Relaxed structures: P-62m TaN(10-10) on Pm-3m RbAu(110)

6 cells of TaN(10-10) on 4 of RbAu(110), with [0001] along [1-10]; the film is strained by +3.9% and −1.5% in the plane and −1.2% along its normal. The learned potential PET-MAD placed the film on the substrate, for up to three pairs of terminations. DFT then relaxed up to 6 Å on each side of the interface, with the rest of the substrate held and the rest of the film rigid, and the same atoms of each slab alone.

The interface (32 Au, 54 N, 32 Rb and 54 Ta atoms), relaxed in r2SCAN+rVV10:
172
Lattice="0 5.7226 0 -16.186 0 0 0 0 48" pbc="T T F"
Rb -12.143 2.87 6.778
Rb -8.096 2.87 6.778
Rb -4.05 2.87 6.778
Rb -0.003 2.87 6.778
Au -14.17 0.012 6.96
Au -10.124 0.012 6.96
Au -6.077 0.012 6.96
Au -2.031 0.012 6.96
Au -14.165 2.867 9.631
Au -10.118 2.867 9.631
Au -6.072 2.867 9.631
Au -2.025 2.867 9.631
Rb -12.143 0.004 9.711
Rb -8.096 0.004 9.711
Rb -4.05 0.004 9.711
Rb -0.003 0.004 9.711
Au -14.163 0 12.515
Au -10.116 0 12.515
Au -6.07 0 12.515
Au -2.023 0 12.515
Rb -12.139 2.861 12.515
Rb -8.093 2.861 12.515
Rb -4.046 2.861 12.515
Rb 0 2.861 12.515
Rb -12.139 0 15.377
Rb -8.093 0 15.377
Rb -4.046 0 15.377
Rb 0 0 15.377
Au -14.163 2.861 15.377
Au -10.116 2.861 15.377
Au -6.07 2.861 15.377
Au -2.023 2.861 15.377
Au -14.163 0 18.238
Au -10.116 0 18.238
Au -6.07 0 18.238
Au -2.023 0 18.238
Rb -12.139 2.861 18.238
Rb -8.093 2.861 18.238
Rb -4.046 2.861 18.238
Rb 0 2.861 18.238
Rb -12.139 0 21.099
Rb -8.093 0 21.099
Rb -4.046 0 21.099
Rb 0 0 21.099
Au -14.163 2.861 21.099
Au -10.116 2.861 21.099
Au -6.07 2.861 21.099
Au -2.023 2.861 21.099
Au -1.858 5.598 23.701
Au -6.254 0.175 23.785
Rb -3.972 2.746 23.816
Rb -8.097 3.082 24.024
Rb -16.184 2.747 24.055
Rb -12.183 2.831 24.062
Au -14.233 5.642 24.065
Au -9.88 0.518 25.007
Rb -4.02 5.438 26.042
Au -2.377 2.537 26.975
Rb -12.309 5.304 27.147
Rb -7.276 5.372 27.119
Rb -0.871 5.379 27.079
Au -9.84 2.296 27.275
Au -15.835 2.488 27.648
Au -5.166 2.497 27.626
Ta -14.721 1.014 29.646
Ta -9.45 0.989 29.618
Ta -3.964 1.002 29.598
Ta -9.46 3.831 29.576
Ta -3.958 3.892 29.592
N -12.792 1 29.675
N -7.518 0.988 29.674
N -2.038 0.995 29.684
Ta -14.72 3.877 29.651
N -12.79 3.87 29.674
N -7.531 3.87 29.667
N -2.031 3.891 29.689
Ta -6.89 2.433 31.012
Ta -1.457 2.441 31.05
Ta -6.894 5.293 31.032
Ta -12.237 2.435 31.061
Ta -12.233 5.295 31.07
Ta -1.458 5.303 31.069
N -5.188 1.005 31.246
N -5.188 3.869 31.24
N -15.961 1.01 31.287
N -10.574 1.001 31.313
N -15.961 3.87 31.291
N -10.569 3.858 31.296
N -13.296 1.005 32.334
N -7.901 1.005 32.328
N -2.517 1.011 32.328
N -13.297 3.865 32.334
N -7.901 3.861 32.325
N -2.517 3.865 32.328
Ta -14.925 2.438 32.544
Ta -9.526 2.434 32.549
Ta -4.151 2.438 32.521
Ta -14.926 5.3 32.547
Ta -4.152 5.299 32.522
Ta -9.529 5.294 32.553
N -15.542 1.009 34.037
Ta -12.222 1.004 34.049
N -10.142 1.006 34.039
Ta -6.828 1.004 34.041
N -4.752 1.008 34.025
Ta -1.438 1.007 34.043
N -15.542 3.867 34.037
Ta -12.223 3.862 34.048
N -10.143 3.865 34.038
Ta -6.828 3.862 34.041
N -4.753 3.867 34.025
Ta -1.438 3.863 34.044
Ta -14.949 2.439 35.527
Ta -9.553 2.439 35.527
Ta -4.158 2.439 35.527
Ta -14.949 5.3 35.527
Ta -9.553 5.3 35.527
Ta -4.158 5.3 35.527
N -13.318 0.999 35.769
N -7.922 0.999 35.769
N -2.527 0.999 35.769
N -13.318 3.86 35.769
N -7.922 3.86 35.769
N -2.527 3.86 35.769
N -16.017 0.997 36.751
N -10.621 0.997 36.751
N -5.226 0.997 36.751
N -16.017 3.858 36.751
N -10.621 3.858 36.751
N -5.226 3.858 36.751
Ta -12.246 2.431 37
Ta -6.851 2.431 37
Ta -1.456 2.431 37
Ta -12.246 5.293 37
Ta -6.851 5.293 37
Ta -1.456 5.293 37
Ta -14.92 0.997 38.469
N -12.839 1 38.502
Ta -9.525 0.997 38.469
N -7.444 1 38.502
Ta -4.13 0.997 38.469
N -2.048 1 38.502
Ta -14.92 3.858 38.469
N -12.839 3.861 38.502
Ta -9.525 3.858 38.469
N -7.444 3.861 38.502
Ta -4.13 3.858 38.469
N -2.048 3.861 38.502
Ta -12.201 2.432 39.983
Ta -6.806 2.432 39.983
Ta -1.41 2.432 39.983
Ta -12.201 5.293 39.983
Ta -6.806 5.293 39.983
Ta -1.41 5.293 39.983
N -15.981 1.001 40.317
N -10.586 1.001 40.317
N -5.191 1.001 40.317
N -15.981 3.862 40.317
N -10.586 3.862 40.317
N -5.191 3.862 40.317
N -13.229 1 41.231
N -7.834 1 41.231
N -2.439 1 41.231
Ta -14.717 2.435 41.216
Ta -9.321 2.435 41.216
Ta -3.926 2.435 41.216
N -13.229 3.861 41.231
N -7.834 3.861 41.231
N -2.439 3.861 41.231
Ta -14.717 5.296 41.216
Ta -9.321 5.296 41.216
Ta -3.926 5.296 41.216

The strained slab of P-62m TaN(10-10) alone (54 N and 54 Ta atoms), relaxed in r2SCAN+rVV10:
108
Lattice="0 5.7226 0 -16.186 0 0 0 0 25.6" pbc="T T F"
Ta -14.791 1.009 7.003
Ta -9.395 1.009 7.003
Ta -4 1.009 7.003
Ta -14.791 3.87 7.003
Ta -9.396 3.87 7.003
Ta -4 3.87 7.003
N -12.88 1.008 7.08
N -7.485 1.008 7.08
N -2.09 1.008 7.08
N -12.88 3.87 7.08
N -7.485 3.87 7.08
N -2.09 3.87 7.08
Ta -12.273 2.439 8.44
Ta -6.877 2.439 8.44
Ta -1.482 2.439 8.44
Ta -12.273 5.301 8.44
Ta -6.877 5.301 8.44
Ta -1.482 5.301 8.44
N -15.974 1.009 8.657
N -10.579 1.009 8.657
N -5.184 1.009 8.657
N -15.974 3.87 8.657
N -10.579 3.87 8.657
N -5.184 3.87 8.657
N -13.309 1.008 9.726
N -7.914 1.008 9.726
N -2.518 1.008 9.726
N -13.309 3.87 9.726
N -7.914 3.87 9.726
N -2.518 3.87 9.726
Ta -14.939 2.44 9.929
Ta -9.544 2.44 9.929
Ta -4.148 2.44 9.929
Ta -14.939 5.301 9.929
Ta -9.544 5.301 9.929
Ta -4.148 5.301 9.929
N -15.546 1.01 11.423
Ta -12.23 1.006 11.435
N -10.15 1.01 11.423
Ta -6.835 1.006 11.434
N -4.755 1.01 11.423
Ta -1.44 1.006 11.434
N -15.546 3.871 11.423
Ta -12.23 3.868 11.435
N -10.15 3.871 11.423
Ta -6.835 3.868 11.434
N -4.755 3.871 11.423
Ta -1.44 3.868 11.434
Ta -14.951 2.442 12.916
Ta -9.556 2.442 12.916
Ta -4.16 2.442 12.916
Ta -14.951 5.304 12.916
Ta -9.556 5.304 12.916
Ta -4.16 5.304 12.916
N -13.32 1.002 13.158
N -7.925 1.002 13.158
N -2.53 1.002 13.158
N -13.32 3.863 13.158
N -7.925 3.863 13.158
N -2.53 3.863 13.158
N -16.019 1 14.141
N -10.624 1 14.141
N -5.228 1 14.141
N -16.019 3.861 14.141
N -10.624 3.861 14.141
N -5.228 3.861 14.141
Ta -12.249 2.434 14.39
Ta -6.853 2.434 14.39
Ta -1.458 2.434 14.39
Ta -12.249 5.296 14.39
Ta -6.853 5.296 14.39
Ta -1.458 5.296 14.39
Ta -14.923 1 15.859
N -12.841 1.003 15.891
Ta -9.527 1 15.859
N -7.446 1.003 15.891
Ta -4.132 1 15.859
N -2.051 1.003 15.891
Ta -14.923 3.861 15.859
N -12.841 3.865 15.891
Ta -9.527 3.861 15.859
N -7.446 3.865 15.891
Ta -4.132 3.861 15.859
N -2.051 3.865 15.891
Ta -12.204 2.435 17.373
Ta -6.808 2.435 17.373
Ta -1.413 2.435 17.373
Ta -12.204 5.296 17.373
Ta -6.808 5.296 17.373
Ta -1.413 5.296 17.373
N -15.984 1.004 17.706
N -10.589 1.004 17.706
N -5.193 1.004 17.706
N -15.984 3.865 17.706
N -10.589 3.865 17.706
N -5.193 3.865 17.706
N -13.232 1.004 18.621
N -7.837 1.004 18.621
N -2.441 1.004 18.621
Ta -14.719 2.438 18.606
Ta -9.324 2.438 18.606
Ta -3.928 2.438 18.606
N -13.232 3.865 18.621
N -7.837 3.865 18.621
N -2.441 3.865 18.621
Ta -14.719 5.3 18.606
Ta -9.324 5.3 18.606
Ta -3.928 5.3 18.606

The interface (32 Au, 54 N, 32 Rb and 54 Ta atoms), relaxed in r2SCAN+rVV10:
172
Lattice="0 5.7226 0 -16.186 0 0 0 0 48" pbc="T T F"
Rb -12.143 2.87 6.799
Rb -8.096 2.87 6.799
Rb -4.05 2.87 6.799
Rb -0.003 2.87 6.799
Au -14.17 0.012 6.981
Au -10.124 0.012 6.981
Au -6.077 0.012 6.981
Au -2.031 0.012 6.981
Rb -12.143 0.004 9.732
Rb -8.096 0.004 9.732
Rb -4.05 0.004 9.732
Rb -0.003 0.004 9.732
Au -14.165 2.867 9.652
Au -10.118 2.867 9.652
Au -6.072 2.867 9.652
Au -2.025 2.867 9.652
Au -14.163 0 12.537
Au -10.116 0 12.537
Au -6.07 0 12.537
Au -2.023 0 12.537
Rb -12.139 2.861 12.537
Rb -8.093 2.861 12.537
Rb -4.046 2.861 12.537
Rb 0 2.861 12.537
Rb -12.139 0 15.398
Rb -8.093 0 15.398
Rb -4.046 0 15.398
Rb 0 0 15.398
Au -14.163 2.861 15.398
Au -10.116 2.861 15.398
Au -6.07 2.861 15.398
Au -2.023 2.861 15.398
Au -14.163 0 18.259
Au -10.116 0 18.259
Au -6.07 0 18.259
Au -2.023 0 18.259
Rb -12.139 2.861 18.259
Rb -8.093 2.861 18.259
Rb -4.046 2.861 18.259
Rb 0 2.861 18.259
Rb -12.139 0 21.121
Rb -8.093 0 21.121
Rb -4.046 0 21.121
Rb 0 0 21.121
Au -14.163 2.861 21.121
Au -10.116 2.861 21.121
Au -6.07 2.861 21.121
Au -2.023 2.861 21.121
Au -6.156 0.033 23.738
Au -1.885 0.199 23.808
Rb -4.041 2.826 23.874
Rb -8.083 2.892 24.002
Rb -12.149 2.942 24.095
Rb -0.079 3.073 24.078
Au -9.989 0.149 24.361
Au -14.354 0.523 25.067
Rb -4.024 5.436 26.184
Rb -7.374 5.384 26.857
Au -2.426 2.58 26.998
Rb -11.866 5.249 27.14
Rb -0.688 5.335 27.148
Au -14.742 2.11 27.349
Au -9.666 2.204 27.431
Au -5.226 2.468 27.694
Ta -3.629 3.572 29.619
Ta -14.381 0.693 29.709
Ta -9.033 0.696 29.737
Ta -3.599 0.694 29.748
Ta -14.388 3.55 29.665
Ta -9.025 3.563 29.696
N -2.091 4.995 29.848
N -12.845 2.121 29.868
N -7.497 2.111 29.872
N -2.076 2.102 29.869
N -12.877 4.982 29.856
N -7.51 4.989 29.857
N -15.594 2.134 30.739
N -15.586 4.975 30.731
N -4.801 4.976 30.738
N -10.214 2.134 30.778
N -4.814 2.135 30.76
N -10.201 4.979 30.772
Ta -6.407 0.692 31.049
Ta -6.399 3.555 31.041
Ta -1.018 3.552 31.045
Ta -11.794 0.695 31.076
Ta -0.986 0.697 31.061
Ta -11.801 3.553 31.073
Ta -14.511 2.127 32.514
Ta -9.11 2.129 32.531
N -7.018 2.127 32.541
Ta -3.718 2.129 32.512
N -1.625 2.13 32.541
Ta -14.512 4.985 32.52
Ta -9.109 4.985 32.535
N -7.016 4.983 32.536
Ta -3.715 4.983 32.514
N -1.624 4.981 32.538
N -12.423 2.127 32.555
N -12.423 4.983 32.551
Ta -11.809 0.693 34.033
Ta -6.409 0.693 34.022
Ta -1.017 0.693 34.026
Ta -11.809 3.555 34.035
Ta -6.411 3.555 34.023
Ta -1.016 3.555 34.028
N -15.573 2.127 34.266
N -10.18 2.127 34.274
N -4.781 2.127 34.265
N -15.575 4.989 34.269
N -10.183 4.989 34.276
N -4.781 4.989 34.266
N -12.876 2.12 35.251
N -7.48 2.12 35.251
N -2.085 2.12 35.251
N -12.876 4.981 35.251
N -7.48 4.981 35.251
N -2.085 4.981 35.251
Ta -14.506 0.7 35.493
Ta -9.111 0.7 35.493
Ta -3.716 0.7 35.493
Ta -14.506 3.562 35.493
Ta -9.111 3.562 35.493
Ta -3.716 3.562 35.493
N -15.103 2.128 36.995
Ta -11.766 2.126 36.967
N -9.708 2.128 36.995
Ta -6.371 2.126 36.967
N -4.312 2.128 36.995
Ta -0.976 2.126 36.967
N -15.103 4.99 36.995
Ta -11.766 4.987 36.967
N -9.708 4.99 36.995
Ta -6.371 4.987 36.967
N -4.312 4.99 36.995
Ta -0.976 4.987 36.967
Ta -14.489 0.698 38.477
Ta -9.094 0.698 38.477
Ta -3.699 0.698 38.477
Ta -14.489 3.559 38.477
Ta -9.094 3.559 38.477
Ta -3.699 3.559 38.477
N -12.854 2.127 38.667
N -7.458 2.127 38.667
N -2.063 2.127 38.667
N -12.854 4.988 38.667
N -7.458 4.988 38.667
N -2.063 4.988 38.667
N -15.527 2.126 39.768
N -10.132 2.126 39.768
N -4.736 2.126 39.768
N -15.527 4.987 39.768
N -10.132 4.987 39.768
N -4.736 4.987 39.768
Ta -11.829 0.698 39.967
Ta -6.434 0.698 39.967
Ta -1.039 0.698 39.967
Ta -11.829 3.56 39.967
Ta -6.434 3.56 39.967
Ta -1.039 3.56 39.967
N -12.472 2.128 41.326
N -7.076 2.128 41.326
N -1.681 2.128 41.326
N -12.472 4.99 41.326
N -7.076 4.99 41.326
N -1.681 4.99 41.326
Ta -14.362 2.128 41.43
Ta -8.966 2.128 41.43
Ta -3.571 2.128 41.43
Ta -14.362 4.989 41.43
Ta -8.966 4.989 41.43
Ta -3.571 4.989 41.43

The strained slab of P-62m TaN(10-10) alone (54 N and 54 Ta atoms), relaxed in r2SCAN+rVV10:
108
Lattice="0 5.7226 0 -16.186 0 0 0 0 25.6" pbc="T T F"
Ta -14.304 0.867 6.947
Ta -8.908 0.867 6.947
Ta -3.513 0.867 6.947
Ta -14.304 3.729 6.947
Ta -8.908 3.729 6.947
Ta -3.513 3.729 6.947
N -12.817 2.297 7.07
N -7.421 2.297 7.07
N -2.026 2.297 7.07
N -12.817 5.158 7.07
N -7.421 5.158 7.07
N -2.026 5.158 7.07
N -15.539 2.297 7.912
N -10.143 2.297 7.912
N -4.748 2.297 7.912
N -15.538 5.159 7.912
N -10.143 5.159 7.912
N -4.748 5.159 7.912
Ta -11.722 0.866 8.253
Ta -6.327 0.866 8.253
Ta -0.931 0.866 8.253
Ta -11.722 3.728 8.253
Ta -6.326 3.728 8.253
Ta -0.931 3.728 8.253
Ta -14.439 2.298 9.711
N -12.352 2.297 9.738
Ta -9.044 2.298 9.711
N -6.956 2.297 9.738
Ta -3.649 2.298 9.711
N -1.561 2.297 9.738
Ta -14.439 5.159 9.711
N -12.352 5.158 9.738
Ta -9.044 5.159 9.711
N -6.956 5.158 9.738
Ta -3.649 5.159 9.711
N -1.561 5.158 9.738
Ta -11.732 0.865 11.225
Ta -6.337 0.865 11.225
Ta -0.941 0.865 11.225
Ta -11.732 3.727 11.225
Ta -6.337 3.727 11.225
Ta -0.941 3.727 11.225
N -15.498 2.299 11.463
N -10.102 2.299 11.463
N -4.707 2.299 11.463
N -15.498 5.161 11.463
N -10.102 5.161 11.463
N -4.707 5.161 11.463
N -12.799 2.292 12.446
N -7.403 2.292 12.446
N -2.008 2.292 12.446
N -12.799 5.153 12.446
N -7.403 5.153 12.446
N -2.008 5.153 12.446
Ta -14.43 0.872 12.688
Ta -9.034 0.872 12.688
Ta -3.639 0.872 12.688
Ta -14.43 3.734 12.688
Ta -9.034 3.734 12.688
Ta -3.639 3.734 12.688
N -15.026 2.3 14.191
Ta -11.689 2.298 14.163
N -9.631 2.3 14.191
Ta -6.294 2.298 14.163
N -4.236 2.3 14.191
Ta -0.899 2.298 14.163
N -15.026 5.162 14.191
Ta -11.689 5.159 14.163
N -9.631 5.162 14.191
Ta -6.294 5.159 14.163
N -4.236 5.162 14.191
Ta -0.899 5.159 14.163
Ta -14.413 0.87 15.673
Ta -9.017 0.87 15.673
Ta -3.622 0.87 15.673
Ta -14.413 3.731 15.673
Ta -9.017 3.731 15.673
Ta -3.622 3.731 15.673
N -12.777 2.299 15.862
N -7.381 2.299 15.862
N -1.986 2.299 15.862
N -12.777 5.16 15.862
N -7.381 5.16 15.862
N -1.986 5.16 15.862
N -15.45 2.298 16.964
N -10.055 2.298 16.964
N -4.659 2.298 16.964
N -15.45 5.159 16.964
N -10.055 5.159 16.964
N -4.659 5.159 16.964
Ta -11.752 0.87 17.163
Ta -6.357 0.87 17.163
Ta -0.962 0.87 17.163
Ta -11.752 3.732 17.163
Ta -6.357 3.732 17.163
Ta -0.962 3.732 17.163
N -12.395 2.3 18.522
N -6.999 2.3 18.522
N -1.604 2.3 18.522
N -12.395 5.162 18.522
N -6.999 5.162 18.522
N -1.604 5.162 18.522
Ta -14.285 2.3 18.626
Ta -8.889 2.3 18.626
Ta -3.494 2.3 18.626
Ta -14.285 5.161 18.626
Ta -8.889 5.161 18.626
Ta -3.494 5.161 18.626

The interface (32 Au, 54 N, 32 Rb and 54 Ta atoms), relaxed in r2SCAN+rVV10:
172
Lattice="0 5.7226 0 -16.186 0 0 0 0 48" pbc="T T F"
Rb -12.143 2.87 6.586
Rb -8.096 2.87 6.586
Rb -4.05 2.87 6.586
Rb -0.003 2.87 6.586
Au -14.17 0.012 6.768
Au -10.124 0.012 6.768
Au -6.077 0.012 6.768
Au -2.031 0.012 6.768
Au -14.165 2.867 9.439
Au -10.118 2.867 9.439
Au -6.072 2.867 9.439
Au -2.025 2.867 9.439
Rb -12.143 0.004 9.519
Rb -8.096 0.004 9.519
Rb -4.05 0.004 9.519
Rb -0.003 0.004 9.519
Au -14.163 0 12.323
Au -10.116 0 12.323
Au -6.07 0 12.323
Au -2.023 0 12.323
Rb -12.139 2.861 12.323
Rb -8.093 2.861 12.323
Rb -4.046 2.861 12.323
Rb 0 2.861 12.323
Rb -12.139 0 15.184
Rb -8.093 0 15.184
Rb -4.046 0 15.184
Rb 0 0 15.184
Au -14.163 2.861 15.184
Au -10.116 2.861 15.184
Au -6.07 2.861 15.184
Au -2.023 2.861 15.184
Au -14.163 0 18.046
Au -10.116 0 18.046
Au -6.07 0 18.046
Au -2.023 0 18.046
Rb -12.139 2.861 18.046
Rb -8.093 2.861 18.046
Rb -4.046 2.861 18.046
Rb 0 2.861 18.046
Rb -12.139 0 20.907
Rb -8.093 0 20.907
Rb -4.046 0 20.907
Rb 0 0 20.907
Au -14.163 2.861 20.907
Au -10.116 2.861 20.907
Au -6.07 2.861 20.907
Au -2.023 2.861 20.907
Au -14.147 5.718 23.522
Rb -16.164 2.857 23.607
Au -2.061 5.718 23.552
Rb -4.097 2.856 23.748
Rb -12.158 2.857 23.822
Rb -8.089 2.856 23.769
Au -6.036 5.718 23.845
Au -10.082 5.717 23.855
Rb -16.165 5.716 26.155
Au -14.449 2.855 26.513
Rb -12.579 5.716 26.52
Rb -3.629 5.71 26.47
Rb -7.926 5.71 26.774
Au -6.024 2.85 27.392
Au -12.126 2.855 27.983
Au -1.401 2.852 28.056
N -3.631 2.851 29.242
N -14.437 5.713 29.218
N -14.442 2.851 29.302
N -9.017 2.851 29.263
N -9.053 5.713 29.256
N -3.647 5.712 29.253
Ta -5.025 1.415 29.529
Ta -5.026 4.287 29.529
Ta -15.804 1.415 29.557
Ta -10.41 1.437 29.55
Ta -15.803 4.287 29.557
Ta -10.409 4.266 29.55
Ta -13.235 2.852 30.895
Ta -7.851 2.852 30.881
N -5.793 2.851 30.943
Ta -2.455 2.852 30.881
Ta -13.247 5.713 30.862
Ta -7.848 5.713 30.866
N -5.787 5.713 30.943
Ta -2.465 5.713 30.869
N -11.178 2.851 30.99
N -0.393 2.851 30.987
N -11.185 5.713 30.95
N -0.394 5.712 30.95
Ta -15.991 1.418 32.442
Ta -10.594 1.418 32.445
Ta -5.201 1.42 32.428
Ta -15.991 4.284 32.442
Ta -10.593 4.284 32.445
Ta -5.201 4.282 32.428
N -14.331 2.852 32.647
N -8.934 2.852 32.643
N -3.545 2.852 32.639
N -14.327 5.714 32.629
N -8.932 5.714 32.633
N -3.541 5.714 32.633
N -11.662 2.85 33.661
N -6.264 2.85 33.651
N -0.873 2.85 33.66
N -11.662 5.712 33.656
N -6.263 5.712 33.651
N -0.874 5.712 33.655
Ta -13.286 1.423 33.876
Ta -7.889 1.422 33.874
Ta -2.499 1.423 33.875
Ta -13.286 4.285 33.876
Ta -7.889 4.285 33.874
Ta -2.499 4.284 33.875
Ta -15.959 2.843 35.374
Ta -10.563 2.843 35.374
Ta -5.168 2.843 35.374
N -13.889 2.859 35.377
N -8.494 2.859 35.377
N -3.099 2.859 35.377
Ta -15.959 5.704 35.374
N -13.889 5.72 35.377
Ta -10.563 5.704 35.374
N -8.494 5.72 35.377
Ta -5.168 5.704 35.374
N -3.099 5.72 35.377
Ta -13.285 1.424 36.875
Ta -7.89 1.424 36.875
Ta -2.494 1.424 36.875
Ta -13.285 4.285 36.875
Ta -7.89 4.285 36.875
Ta -2.494 4.285 36.875
N -11.653 2.85 37.094
N -6.258 2.85 37.094
N -0.863 2.85 37.094
N -11.653 5.711 37.094
N -6.258 5.711 37.094
N -0.863 5.711 37.094
N -14.338 2.851 38.118
N -8.943 2.851 38.118
N -3.547 2.851 38.118
N -14.338 5.713 38.118
N -8.943 5.713 38.118
N -3.547 5.713 38.118
Ta -15.976 1.421 38.314
Ta -10.58 1.421 38.314
Ta -5.185 1.421 38.314
Ta -15.976 4.282 38.314
Ta -10.58 4.282 38.314
Ta -5.185 4.282 38.314
N -11.159 2.85 39.834
N -5.763 2.85 39.834
N -0.368 2.85 39.834
N -11.159 5.712 39.834
N -5.763 5.712 39.834
N -0.368 5.712 39.834
Ta -13.221 2.85 39.86
Ta -7.826 2.85 39.86
Ta -2.431 2.85 39.86
Ta -13.221 5.712 39.86
Ta -7.826 5.712 39.86
Ta -2.431 5.712 39.86
Ta -15.695 1.421 41.161
Ta -10.3 1.421 41.161
Ta -4.904 1.421 41.161
Ta -15.695 4.282 41.161
Ta -10.3 4.282 41.161
Ta -4.904 4.282 41.161
N -14.332 2.851 41.482
N -8.937 2.851 41.482
N -3.542 2.851 41.482
N -14.332 5.713 41.482
N -8.937 5.713 41.482
N -3.542 5.713 41.482

The strained slab of P-62m TaN(10-10) alone (54 N and 54 Ta atoms), relaxed in r2SCAN+rVV10:
108
Lattice="0 5.7226 0 -16.186 0 0 0 0 25.6" pbc="T T F"
N -14.549 2.852 6.615
N -9.154 2.852 6.615
N -3.759 2.852 6.615
N -14.549 5.713 6.615
N -9.154 5.713 6.615
N -3.759 5.713 6.615
Ta -15.807 1.421 7.03
Ta -10.411 1.421 7.03
Ta -5.016 1.421 7.03
Ta -15.807 4.282 7.03
Ta -10.411 4.282 7.03
Ta -5.016 4.282 7.03
Ta -13.308 2.852 8.259
Ta -7.912 2.852 8.259
Ta -2.517 2.852 8.259
Ta -13.308 5.713 8.259
Ta -7.912 5.713 8.259
Ta -2.517 5.713 8.259
N -11.252 2.851 8.402
N -5.857 2.851 8.402
N -0.462 2.851 8.402
N -11.252 5.713 8.402
N -5.857 5.713 8.402
N -0.462 5.713 8.402
Ta -16.034 1.42 9.871
Ta -10.638 1.42 9.871
Ta -5.243 1.42 9.871
Ta -16.034 4.282 9.871
Ta -10.638 4.282 9.871
Ta -5.243 4.282 9.871
N -14.362 2.852 10.046
N -8.967 2.852 10.046
N -3.571 2.852 10.046
N -14.362 5.714 10.046
N -8.967 5.714 10.046
N -3.571 5.714 10.046
N -11.708 2.85 11.082
N -6.312 2.85 11.082
N -0.917 2.85 11.082
N -11.708 5.712 11.082
N -6.312 5.712 11.082
N -0.917 5.712 11.082
Ta -13.329 1.423 11.296
Ta -7.933 1.423 11.296
Ta -2.538 1.423 11.296
Ta -13.329 4.285 11.296
Ta -7.933 4.285 11.296
Ta -2.538 4.285 11.296
Ta -16.003 2.843 12.796
Ta -10.607 2.843 12.796
Ta -5.212 2.843 12.796
N -13.933 2.859 12.799
N -8.538 2.859 12.799
N -3.143 2.859 12.799
Ta -16.003 5.705 12.796
N -13.933 5.72 12.799
Ta -10.607 5.705 12.796
N -8.538 5.72 12.799
Ta -5.212 5.705 12.796
N -3.143 5.72 12.799
Ta -13.329 1.424 14.298
Ta -7.933 1.424 14.298
Ta -2.538 1.424 14.298
Ta -13.329 4.286 14.298
Ta -7.933 4.286 14.298
Ta -2.538 4.286 14.298
N -11.697 2.85 14.517
N -6.302 2.85 14.517
N -0.906 2.85 14.517
N -11.697 5.711 14.517
N -6.302 5.711 14.517
N -0.906 5.711 14.517
N -14.382 2.852 15.541
N -8.987 2.852 15.541
N -3.591 2.852 15.541
N -14.382 5.713 15.541
N -8.987 5.713 15.541
N -3.591 5.713 15.541
Ta -16.019 1.421 15.737
Ta -10.624 1.421 15.737
Ta -5.229 1.421 15.737
Ta -16.019 4.283 15.737
Ta -10.624 4.283 15.737
Ta -5.229 4.283 15.737
Ta -13.265 2.85 17.283
N -11.203 2.85 17.256
Ta -7.87 2.85 17.283
N -5.807 2.85 17.256
Ta -2.474 2.85 17.283
N -0.412 2.85 17.256
Ta -13.265 5.712 17.283
N -11.203 5.712 17.256
Ta -7.87 5.712 17.283
N -5.807 5.712 17.256
Ta -2.474 5.712 17.283
N -0.412 5.712 17.256
Ta -15.739 1.421 18.583
Ta -10.344 1.421 18.583
Ta -4.948 1.421 18.583
Ta -15.739 4.282 18.583
Ta -10.344 4.282 18.583
Ta -4.948 4.282 18.583
N -14.376 2.851 18.904
N -8.981 2.851 18.904
N -3.586 2.851 18.904
N -14.376 5.713 18.904
N -8.981 5.713 18.904
N -3.586 5.713 18.904
